Relaxed structures from a DFT study of Nb(CH3NCH2)(N(CH3)2)4 adsorbed on Si-terminated NbSi2(10-12)

They can include metastable forms and reference structures, such as a clean host or a free molecule. Learned potentials proposed many of the starting structures, and made any amorphous part.

A slab (C10H29N5Nb37Si80), relaxed in rev-vdW-DF2 with the first 60 atoms held:
161
Lattice="14.3393 0 0 -1.4309 14.2677 0 0 0 27.5" pbc="T T F"
Si 10.837 1.617 6
Si 6.56 2.243 6.037
Si -0.275 5.184 6
Si 9.787 5.81 6.037
Si 2.952 8.751 6
Si 13.014 9.377 6.037
Si 6.179 12.318 6
Si 1.902 12.944 6.037
Si 13.782 0.504 6.487
Si 2.67 4.071 6.487
Si 5.897 7.638 6.487
Si 9.124 11.205 6.487
Nb 8.364 0.541 6.881
Si 4.105 1.081 6.863
Nb 11.592 4.108 6.881
Si 7.332 4.648 6.863
Nb 0.479 7.675 6.881
Si 10.559 8.215 6.863
Nb 3.706 11.241 6.881
Si -0.553 11.782 6.863
Nb 0.284 2.986 7.313
Nb 3.511 6.553 7.313
Nb 6.738 10.12 7.313
Nb 9.965 13.687 7.313
Nb 1.702 0.082 7.744
Nb 4.929 3.648 7.744
Nb 8.156 7.215 7.744
Nb 11.384 10.782 7.744
Si 9.119 3.031 7.763
Si 12.346 6.598 7.763
Si 1.234 10.165 7.763
Si 4.461 13.732 7.763
Si 12.238 1.901 8.138
Si 1.126 5.468 8.138
Si 4.353 9.035 8.138
Si 7.58 12.602 8.138
Si 6.803 2.023 8.588
Si 2.526 2.649 8.626
Si 10.03 5.59 8.588
Si 5.753 6.216 8.626
Si 13.257 9.157 8.588
Si 8.981 9.783 8.626
Si 2.145 12.724 8.588
Si 12.208 13.35 8.626
Si 9.748 0.911 9.076
Si 12.975 4.478 9.076
Si 1.863 8.045 9.076
Si 5.09 11.611 9.076
Nb 4.331 0.947 9.47
Si 0.071 1.487 9.451
Nb 7.558 4.514 9.47
Si 3.298 5.054 9.451
Nb 10.785 8.081 9.47
Si 6.525 8.621 9.451
Nb -0.327 11.648 9.47
Si 9.753 12.188 9.451
Nb 10.589 3.393 9.901
Nb -0.523 6.959 9.901
Nb 2.704 10.526 9.901
Nb 5.931 14.093 9.901
Nb 12.003 0.479 10.299
Si 5.087 3.436 10.316
Nb 0.898 4.063 10.301
Si 8.307 6.987 10.312
Nb 4.12 7.633 10.307
Si 11.538 10.597 10.327
Si 0.427 14.127 10.309
Nb 7.359 11.218 10.406
Si 8.208 2.302 10.688
Si 11.462 5.859 10.697
Si 0.337 9.437 10.704
Si 3.558 13.009 10.704
Si 12.838 3.048 11.146
Si 2.733 2.434 11.23
Si 1.725 6.635 11.168
Si 4.959 10.215 11.176
Si 12.43 13.137 11.245
Si 5.952 6.003 11.253
Si 9.164 9.558 11.254
Si 8.159 13.762 11.332
Si 5.686 1.347 11.684
Si 8.922 4.878 11.71
Si 12.16 8.46 11.733
Si 1.04 12.042 11.709
Nb 0.328 1.39 12.031
Nb 3.523 4.949 12.04
Nb 6.765 8.511 12.043
Nb 10.027 12.073 11.997
Si 10.389 1.919 12.184
Si 13.711 5.476 12.184
Si 2.577 9.032 12.196
Si 5.719 12.608 12.164
Nb 3.334 0.212 12.393
Nb 6.574 3.77 12.402
Nb 9.814 7.304 12.355
Nb 13.06 10.899 12.38
Nb 7.914 0.916 12.838
Nb 3.284 11.584 12.839
Si 12.324 0.554 12.871
Si 1.174 3.864 12.926
Nb 11.19 4.463 12.852
Si 4.393 7.33 12.947
Nb 0.078 8.02 12.862
Si 7.684 11.16 13.126
Si 4.182 2.64 13.201
Si 7.441 6.197 13.2
Si -0.45 13.337 13.22
Si 10.623 9.824 13.264
Si 4.823 9.667 13.532
Si 13.148 2.969 13.566
Si 8.915 3.288 13.635
Si 1.763 6.256 13.577
Si 12.165 6.816 13.567
Si 1.033 10.419 13.585
Si 4.22 14.039 13.562
H 10.543 12.376 13.967
C 10.459 13.49 14.248
Si 7.573 13.479 14.424
H 7.398 8.648 14.945
H 11.381 13.552 14.867
H 10.96 1.503 14.977
N 9.289 13.67 15.112
N 10.523 9.857 15.153
H 5.488 11.745 15.179
H 9.44 8.019 15.257
H 12.08 11.331 15.291
H 12.637 9.641 15.393
H 11.151 7.897 15.719
C 11.83 10.334 15.686
Nb 8.737 11.374 15.688
C 10.844 0.734 15.762
C 10.255 8.539 15.778
H 5.951 8.745 15.991
C 7.058 8.768 15.978
H 4.936 13.249 15.97
C 5.632 12.393 16.053
N 7.024 12.868 16.135
H 9.952 0.998 16.331
H 11.726 0.792 16.419
H 7.411 7.895 16.563
N 7.559 10.005 16.563
H 9.987 8.664 16.837
H 11.796 10.386 16.782
H 10.901 13.347 16.878
H 5.359 11.83 16.955
H 8.041 0.393 17.237
N 9.791 11.631 17.445
C 7.119 13.687 17.365
H 8.157 13.845 17.667
H 5.877 10.086 17.845
C 10.671 12.75 17.761
C 6.978 10.136 17.898
H 11.633 12.383 18.164
H 6.609 13.155 18.184
H 9.329 9.768 18.366
H 7.276 11.073 18.381
H 7.295 9.293 18.54
C 9.905 10.678 18.544
H 10.236 13.415 18.536
H 10.96 10.385 18.712
H 9.555 11.134 19.493

A slab (C10H29N5Nb37Si80), relaxed in rev-vdW-DF2 with the first 60 atoms held:
161
Lattice="14.3393 0 0 -1.4309 14.2677 0 0 0 27.5" pbc="T T F"
Si 10.837 1.617 6
Si 6.56 2.243 6.037
Si -0.275 5.184 6
Si 9.787 5.81 6.037
Si 2.952 8.751 6
Si 13.014 9.377 6.037
Si 6.179 12.318 6
Si 1.902 12.944 6.037
Si 13.782 0.504 6.487
Si 2.67 4.071 6.487
Si 5.897 7.638 6.487
Si 9.124 11.205 6.487
Nb 8.364 0.541 6.881
Si 4.105 1.081 6.863
Nb 11.592 4.108 6.881
Si 7.332 4.648 6.863
Nb 0.479 7.675 6.881
Si 10.559 8.215 6.863
Nb 3.706 11.241 6.881
Si -0.553 11.782 6.863
Nb 0.284 2.986 7.313
Nb 3.511 6.553 7.313
Nb 6.738 10.12 7.313
Nb 9.965 13.687 7.313
Nb 1.702 0.082 7.744
Nb 4.929 3.648 7.744
Nb 8.156 7.215 7.744
Nb 11.384 10.782 7.744
Si 9.119 3.031 7.763
Si 12.346 6.598 7.763
Si 1.234 10.165 7.763
Si 4.461 13.732 7.763
Si 12.238 1.901 8.138
Si 1.126 5.468 8.138
Si 4.353 9.035 8.138
Si 7.58 12.602 8.138
Si 6.803 2.023 8.588
Si 2.526 2.649 8.626
Si 10.03 5.59 8.588
Si 5.753 6.216 8.626
Si 13.257 9.157 8.588
Si 8.981 9.783 8.626
Si 2.145 12.724 8.588
Si 12.208 13.35 8.626
Si 9.748 0.911 9.076
Si 12.975 4.478 9.076
Si 1.863 8.045 9.076
Si 5.09 11.611 9.076
Nb 4.331 0.947 9.47
Si 0.071 1.487 9.451
Nb 7.558 4.514 9.47
Si 3.298 5.054 9.451
Nb 10.785 8.081 9.47
Si 6.525 8.621 9.451
Nb -0.327 11.648 9.47
Si 9.753 12.188 9.451
Nb 10.589 3.393 9.901
Nb -0.523 6.959 9.901
Nb 2.704 10.526 9.901
Nb 5.931 14.093 9.901
Nb 12.007 0.496 10.307
Si 5.083 3.424 10.317
Nb 0.898 4.079 10.318
Si 8.304 6.987 10.315
Nb 4.114 7.62 10.305
Si 11.543 10.555 10.32
Nb 7.346 11.194 10.305
Si 0.425 14.144 10.317
Si 8.22 2.303 10.71
Si 11.455 5.856 10.696
Si 3.566 13.009 10.698
Si 0.332 9.431 10.752
Si 12.843 3.065 11.182
Si 1.71 6.633 11.226
Si 9.166 9.556 11.211
Si 4.956 10.189 11.153
Si 8.177 13.771 11.18
Si 2.717 2.437 11.265
Si 5.952 5.998 11.254
Si 12.404 13.14 11.251
Si 5.713 1.322 11.695
Si 8.915 4.894 11.7
Si 1.053 12.057 11.671
Si 12.22 8.453 11.785
Nb 0.31 1.385 12.038
Nb 3.544 4.945 12.008
Nb 6.759 8.509 12.043
Nb 9.984 12.083 12.034
Si 10.459 1.872 12.213
Si 13.654 5.482 12.209
Si 2.568 9.049 12.189
Si 5.811 12.603 12.213
Nb 3.355 0.207 12.404
Nb 6.572 3.769 12.398
Nb 9.789 7.341 12.396
Nb 13.032 10.92 12.392
Nb 11.157 4.404 12.813
Nb 3.308 11.604 12.838
Nb 7.958 0.874 12.862
Si 1.14 3.894 12.921
Si 4.346 7.424 12.911
Si 7.62 10.933 12.937
Si 12.288 0.205 12.95
Nb 0.179 8.013 13
Si 4.229 2.633 13.181
Si 7.429 6.201 13.209
Si 10.56 9.792 13.173
Si -0.463 13.341 13.206
Si 1.046 10.513 13.546
Si 12.764 2.559 13.572
Si 8.902 3.277 13.587
Si 12.018 6.713 13.58
Si 5.014 9.85 13.552
Si 8.141 13.3 13.579
Si 4.257 14.006 13.602
Si 2.033 6.218 13.822
H 12.468 9.756 14.911
H 3.14 3.731 15.308
H 13.438 6.044 15.33
C 12.85 6.995 15.3
N -0.551 8.128 15.254
H 2.472 9.07 15.318
H 4.634 5.494 15.474
N 2.518 5.75 15.591
H 1.405 3.926 15.669
H 4.108 7.178 15.701
C 13.134 9.363 15.703
C 2.405 4.31 15.898
H -0.458 10.14 15.913
C 3.893 6.141 15.978
H 12.155 7.033 16.16
C 2.83 9.23 16.348
H 3.935 9.153 16.326
H 12.934 4.54 16.36
Nb 0.73 7.145 16.615
H 12.523 9.176 16.602
H 2.583 10.271 16.638
H 2.627 4.137 16.962
H -0.31 3.374 17.122
H 4.016 6.029 17.069
C 13.552 4.365 17.248
N 2.243 8.264 17.263
N 0.23 5.386 17.442
H 12.881 4.288 18.127
H 0.672 9.874 18.126
N -0.293 7.982 18.189
H 12.731 6.369 18.591
H 3.877 7.925 18.562
C 2.846 8.329 18.579
H 13.306 9.923 18.628
H 1.319 4.079 18.701
C 0.981 5.13 18.663
H 1.882 5.76 18.726
C -0.097 9.338 18.693
H 12.005 7.983 18.764
C 12.931 7.393 18.917
H 2.915 9.376 18.929
H 2.257 7.764 19.313
H 0.366 5.321 19.564
H 0.193 9.322 19.762
H 13.123 7.391 20.009

A slab (C10H29N5Nb37Si80), relaxed in rev-vdW-DF2 with the first 60 atoms held:
161
Lattice="14.3393 0 0 -1.4309 14.2677 0 0 0 27.5" pbc="T T F"
Si 10.837 1.617 6
Si 6.56 2.243 6.037
Si -0.275 5.184 6
Si 9.787 5.81 6.037
Si 2.952 8.751 6
Si 13.014 9.377 6.037
Si 6.179 12.318 6
Si 1.902 12.944 6.037
Si 13.782 0.504 6.487
Si 2.67 4.071 6.487
Si 5.897 7.638 6.487
Si 9.124 11.205 6.487
Nb 8.364 0.541 6.881
Si 4.105 1.081 6.863
Nb 11.592 4.108 6.881
Si 7.332 4.648 6.863
Nb 0.479 7.675 6.881
Si 10.559 8.215 6.863
Nb 3.706 11.241 6.881
Si -0.553 11.782 6.863
Nb 0.284 2.986 7.313
Nb 3.511 6.553 7.313
Nb 6.738 10.12 7.313
Nb 9.965 13.687 7.313
Nb 1.702 0.082 7.744
Nb 4.929 3.648 7.744
Nb 8.156 7.215 7.744
Nb 11.384 10.782 7.744
Si 9.119 3.031 7.763
Si 12.346 6.598 7.763
Si 1.234 10.165 7.763
Si 4.461 13.732 7.763
Si 12.238 1.901 8.138
Si 1.126 5.468 8.138
Si 4.353 9.035 8.138
Si 7.58 12.602 8.138
Si 6.803 2.023 8.588
Si 2.526 2.649 8.626
Si 10.03 5.59 8.588
Si 5.753 6.216 8.626
Si 13.257 9.157 8.588
Si 8.981 9.783 8.626
Si 2.145 12.724 8.588
Si 12.208 13.35 8.626
Si 9.748 0.911 9.076
Si 12.975 4.478 9.076
Si 1.863 8.045 9.076
Si 5.09 11.611 9.076
Nb 4.331 0.947 9.47
Si 0.071 1.487 9.451
Nb 7.558 4.514 9.47
Si 3.298 5.054 9.451
Nb 10.785 8.081 9.47
Si 6.525 8.621 9.451
Nb -0.327 11.648 9.47
Si 9.753 12.188 9.451
Nb 10.589 3.393 9.901
Nb -0.523 6.959 9.901
Nb 2.704 10.526 9.901
Nb 5.931 14.093 9.901
Nb 12.004 0.485 10.314
Si 5.086 3.432 10.317
Nb 0.896 4.065 10.303
Si 8.307 6.983 10.309
Nb 4.118 7.633 10.307
Si 11.542 10.584 10.326
Si 0.432 14.127 10.309
Nb 7.353 11.21 10.394
Si 8.206 2.312 10.698
Si 11.461 5.86 10.698
Si 0.332 9.438 10.705
Si 3.56 13.007 10.708
Si 2.734 2.435 11.23
Si 12.839 3.055 11.155
Si 5.942 5.996 11.25
Si 1.722 6.637 11.171
Si 9.181 9.555 11.226
Si 4.957 10.211 11.186
Si 12.431 13.135 11.236
Si 8.184 13.798 11.241
Si 5.689 1.344 11.69
Si 8.928 4.871 11.703
Si 12.149 8.466 11.739
Si 1.043 12.039 11.71
Nb 0.331 1.395 12.03
Nb 3.519 4.95 12.042
Nb 6.769 8.512 12.045
Nb 10.004 12.097 12.014
Si 10.408 1.91 12.211
Si 13.703 5.485 12.189
Si 2.576 9.036 12.202
Si 5.716 12.595 12.154
Nb 3.336 0.21 12.393
Nb 6.571 3.773 12.406
Nb 9.81 7.307 12.355
Nb 13.053 10.898 12.378
Nb 7.929 0.899 12.816
Si 12.364 0.531 12.91
Si 1.161 3.863 12.928
Nb 11.19 4.465 12.858
Si 4.383 7.34 12.943
Nb 0.072 8.028 12.865
Nb 3.292 11.585 12.856
Si 7.793 10.89 13.108
Si 4.18 2.641 13.2
Si 7.443 6.19 13.181
Si -0.458 13.34 13.218
Si 10.574 9.826 13.299
Si 13.124 2.94 13.578
Si 8.91 3.295 13.624
Si 1.745 6.246 13.578
Si 12.157 6.827 13.579
Si 4.84 9.68 13.557
Si 1.027 10.426 13.59
Si 4.227 14.02 13.563
Si 7.934 13.219 13.729
H 10.775 12.365 13.945
C 10.563 13.44 14.273
H 7.553 8.513 14.951
N 9.284 13.463 14.995
H 11.431 13.562 14.957
H 10.809 1.324 15.108
H 9.456 7.941 15.243
N 10.434 9.841 15.164
H 11.943 11.355 15.396
H 12.545 9.68 15.484
H 5.492 11.926 15.561
C 10.558 0.458 15.746
H 11.122 7.933 15.847
H 6.009 8.284 15.799
C 10.192 8.53 15.805
C 11.702 10.343 15.75
C 7.08 8.532 15.937
Nb 8.35 11.41 15.976
H 5.413 13.649 15.999
H 9.515 0.571 16.063
C 5.651 12.638 16.384
H 11.215 0.483 16.628
H 7.522 7.73 16.56
N 7.218 9.836 16.569
H 9.829 8.677 16.837
H 11.617 10.358 16.846
H 10.986 13.087 16.838
N 7.025 12.593 16.868
H 4.94 12.408 17.199
H 5.269 9.748 17.4
N 9.621 11.623 17.538
C 6.321 9.85 17.726
C 10.69 12.585 17.762
H 8.233 0.173 17.868
C 7.163 13.414 18.06
H 11.586 12.087 18.176
H 6.431 10.764 18.317
H 6.539 8.985 18.382
H 8.203 13.46 18.394
H 10.389 13.355 18.501
H 8.689 10.055 18.624
C 9.463 10.818 18.746
H 6.54 13.008 18.88
H 10.414 10.311 19.001
H 9.198 11.456 19.614

A slab (C10H29N5Nb37Si80), relaxed in rev-vdW-DF2 with the first 60 atoms held:
161
Lattice="14.3393 0 0 -1.4309 14.2677 0 0 0 27.5" pbc="T T F"
Si 10.837 1.617 6
Si 6.56 2.243 6.037
Si -0.275 5.184 6
Si 9.787 5.81 6.037
Si 2.952 8.751 6
Si 13.014 9.377 6.037
Si 6.179 12.318 6
Si 1.902 12.944 6.037
Si 13.782 0.504 6.487
Si 2.67 4.071 6.487
Si 5.897 7.638 6.487
Si 9.124 11.205 6.487
Nb 8.364 0.541 6.881
Si 4.105 1.081 6.863
Nb 11.592 4.108 6.881
Si 7.332 4.648 6.863
Nb 0.479 7.675 6.881
Si 10.559 8.215 6.863
Nb 3.706 11.241 6.881
Si -0.553 11.782 6.863
Nb 0.284 2.986 7.313
Nb 3.511 6.553 7.313
Nb 6.738 10.12 7.313
Nb 9.965 13.687 7.313
Nb 1.702 0.082 7.744
Nb 4.929 3.648 7.744
Nb 8.156 7.215 7.744
Nb 11.384 10.782 7.744
Si 9.119 3.031 7.763
Si 12.346 6.598 7.763
Si 1.234 10.165 7.763
Si 4.461 13.732 7.763
Si 12.238 1.901 8.138
Si 1.126 5.468 8.138
Si 4.353 9.035 8.138
Si 7.58 12.602 8.138
Si 6.803 2.023 8.588
Si 2.526 2.649 8.626
Si 10.03 5.59 8.588
Si 5.753 6.216 8.626
Si 13.257 9.157 8.588
Si 8.981 9.783 8.626
Si 2.145 12.724 8.588
Si 12.208 13.35 8.626
Si 9.748 0.911 9.076
Si 12.975 4.478 9.076
Si 1.863 8.045 9.076
Si 5.09 11.611 9.076
Nb 4.331 0.947 9.47
Si 0.071 1.487 9.451
Nb 7.558 4.514 9.47
Si 3.298 5.054 9.451
Nb 10.785 8.081 9.47
Si 6.525 8.621 9.451
Nb -0.327 11.648 9.47
Si 9.753 12.188 9.451
Nb 10.589 3.393 9.901
Nb -0.523 6.959 9.901
Nb 2.704 10.526 9.901
Nb 5.931 14.093 9.901
Nb 12.006 0.494 10.308
Si 5.083 3.428 10.322
Nb 0.898 4.068 10.299
Si 8.31 6.991 10.322
Nb 4.119 7.621 10.31
Si 11.533 10.563 10.318
Nb 7.348 11.191 10.309
Si 0.427 14.133 10.32
Si 8.22 2.304 10.712
Si 11.455 5.855 10.701
Si 0.329 9.451 10.712
Si 3.562 13.007 10.706
Si 12.838 3.064 11.178
Si 1.724 6.622 11.182
Si 9.179 9.565 11.249
Si 4.953 10.19 11.159
Si 8.176 13.772 11.183
Si 2.724 2.43 11.26
Si 5.946 5.995 11.264
Si 12.399 13.138 11.257
Si 5.707 1.324 11.706
Si 8.928 4.895 11.71
Si 12.172 8.476 11.722
Si 1.042 12.036 11.699
Nb 0.309 1.384 12.033
Nb 3.53 4.947 12.031
Nb 6.758 8.508 12.044
Nb 9.984 12.084 12.037
Si 10.461 1.888 12.221
Si 13.682 5.447 12.216
Si 2.557 9.039 12.18
Si 5.803 12.602 12.211
Nb 3.354 0.2 12.406
Nb 6.577 3.767 12.404
Nb 9.799 7.346 12.409
Nb 13.025 10.911 12.397
Nb 11.185 4.425 12.843
Nb 0.117 7.995 12.837
Nb 3.297 11.586 12.847
Si 12.279 0.212 12.949
Nb 7.959 0.88 12.864
Si 1.169 3.854 12.886
Si 4.314 7.408 12.942
Si 7.61 10.933 12.943
Si 4.211 2.629 13.204
Si 7.432 6.203 13.207
Si 10.619 9.789 13.217
Si -0.464 13.341 13.208
Si 12.113 6.782 13.546
Si 12.8 2.571 13.566
Si 8.912 3.289 13.6
Si 4.976 9.801 13.552
Si 1.031 10.426 13.571
Si 8.138 13.297 13.581
Si 4.256 13.997 13.605
Si 1.878 6.272 13.794
H -0.471 8.364 14.876
C 13.04 7.615 15.096
H 2.017 3.675 15.43
H 4.016 4.831 15.368
H 12.227 8.285 15.453
N 2.13 5.81 15.649
H 0.446 4.487 15.663
H 12.497 4.924 15.733
H 4.14 6.557 15.743
H 3.161 9.757 15.762
C 1.502 4.5 15.96
C 3.571 5.645 15.968
N 13.53 6.731 16.142
H 1.184 10.983 16.324
C 12.613 5.673 16.541
H 3.481 8.182 16.511
C 2.988 9.15 16.668
H 11.607 6.065 16.773
N 1.56 8.99 16.907
H 1.587 4.297 17.041
H 3.689 5.39 17.032
H -0.184 10.178 17.128
C 0.909 10.278 17.128
Nb 0.763 7.225 17.256
H 12.994 5.152 17.434
H 12.024 8.079 17.506
H 3.477 9.659 17.522
H 1.23 10.717 18.092
C 12.421 8.358 18.486
H 3.487 7.345 18.635
N -0.526 7.969 18.64
H 12.303 9.454 18.597
N 1.703 6.204 18.7
H 0.05 4.95 19.102
C 3.002 6.566 19.239
H 3.682 5.692 19.273
H 11.79 7.89 19.267
H 1.636 4.246 19.509
C 1.048 5.184 19.497
C -0.069 8.389 19.96
H 0.991 8.156 20.113
H -0.199 9.48 20.089
H 2.91 6.946 20.277
H 0.927 5.515 20.547
H -0.658 7.898 20.76
